Relaxed structures: FrKI2

In FrKI2, every I atom was replaced by Cl or Br. Each began in the structure of FrKI2, and the atoms and the lattice relaxed within its symmetry.

FrKI2 (R-3m), relaxed in AM05 (VASP):
{"group": "R-3m", "cell": {"a": 5.316, "c": 26.36}, "sites": [["Fr", "3a", 0, 0, 0], ["I", "6c", 0, 0, 0.241], ["K", "3b", 0, 0, 0.5]]}

FrKI2 (R-3m), relaxed in vdW-DF2 (VASP):
{"group": "R-3m", "cell": {"a": 5.33, "c": 26.688}, "sites": [["Fr", "3a", 0, 0, 0], ["I", "6c", 0, 0, 0.2391], ["K", "3b", 0, 0, 0.5]]}

FrKI2 (R-3m), relaxed in TPSS (VASP):
{"group": "R-3m", "cell": {"a": 5.381, "c": 26.664}, "sites": [["Fr", "3a", 0, 0, 0], ["I", "6c", 0, 0, 0.241], ["K", "3b", 0, 0, 0.5]]}

FrKCl2 (R-3m), relaxed in vdW-DF2 (VASP):
{"group": "R-3m", "cell": {"a": 4.746, "c": 23.866}, "sites": [["Cl", "6c", 0, 0, 0.2379], ["Fr", "3a", 0, 0, 0], ["K", "3b", 0, 0, 0.5]]}

FrKCl2 (R-3m), relaxed in TPSS (VASP):
{"group": "R-3m", "cell": {"a": 4.809, "c": 23.905}, "sites": [["Cl", "6c", 0, 0, 0.2404], ["Fr", "3a", 0, 0, 0], ["K", "3b", 0, 0, 0.5]]}

FrKBr2 (R-3m), relaxed in HSE06 (our DFT code):
{"group": "R-3m", "cell": {"a": 4.979, "c": 24.802}, "sites": [["Br", "6c", 0, 0, 0.2399], ["Fr", "3a", 0, 0, 0], ["K", "3b", 0, 0, 0.5]]}

FrKBr2 (R-3m), relaxed in AM05 (VASP):
{"group": "R-3m", "cell": {"a": 4.983, "c": 24.743}, "sites": [["Br", "6c", 0, 0, 0.2406], ["Fr", "3a", 0, 0, 0], ["K", "3b", 0, 0, 0.5]]}

FrKBr2 (R-3m), relaxed in vdW-DF2 (VASP):
{"group": "R-3m", "cell": {"a": 4.989, "c": 25.044}, "sites": [["Br", "6c", 0, 0, 0.2384], ["Fr", "3a", 0, 0, 0], ["K", "3b", 0, 0, 0.5]]}

FrKBr2 (R-3m), relaxed in TPSS (VASP):
{"group": "R-3m", "cell": {"a": 5.042, "c": 25.0}, "sites": [["Br", "6c", 0, 0, 0.2407], ["Fr", "3a", 0, 0, 0], ["K", "3b", 0, 0, 0.5]]}

FrKBr2 (R-3m), held on the lattice of FrKI2, relaxed in HSE06 (our DFT code):
{"group": "R-3m", "cell": {"a": 5.311, "c": 26.418}, "sites": [["Br", "6c", 0, 0, 0.2423], ["Fr", "3a", 0, 0, 0], ["K", "3b", 0, 0, 0.5]]}

FrKBr2 (R-3m), held on the lattice of FrKI2, relaxed in PBEsol (our DFT code):
{"group": "R-3m", "cell": {"a": 5.197, "c": 25.855}, "sites": [["Br", "6c", 0, 0, 0.2425], ["Fr", "3a", 0, 0, 0], ["K", "3b", 0, 0, 0.5]]}

FrKBr2 (R-3m), held on the lattice of FrKI2, relaxed in r2SCAN (our DFT code):
{"group": "R-3m", "cell": {"a": 5.265, "c": 26.449}, "sites": [["Br", "6c", 0, 0, 0.2415], ["Fr", "3a", 0, 0, 0], ["K", "3b", 0, 0, 0.5]]}

FrKBr2 (R-3m), held on the lattice of FrKI2, relaxed in vdW-DF2 (VASP):
{"group": "R-3m", "cell": {"a": 5.329, "c": 26.695}, "sites": [["Br", "6c", 0, 0, 0.2408], ["Fr", "3a", 0, 0, 0], ["K", "3b", 0, 0, 0.5]]}

FrKBr2 (R-3m), held on the lattice of FrKI2, relaxed in TPSS (VASP):
{"group": "R-3m", "cell": {"a": 5.38, "c": 26.685}, "sites": [["Br", "6c", 0, 0, 0.243], ["Fr", "3a", 0, 0, 0], ["K", "3b", 0, 0, 0.5]]}
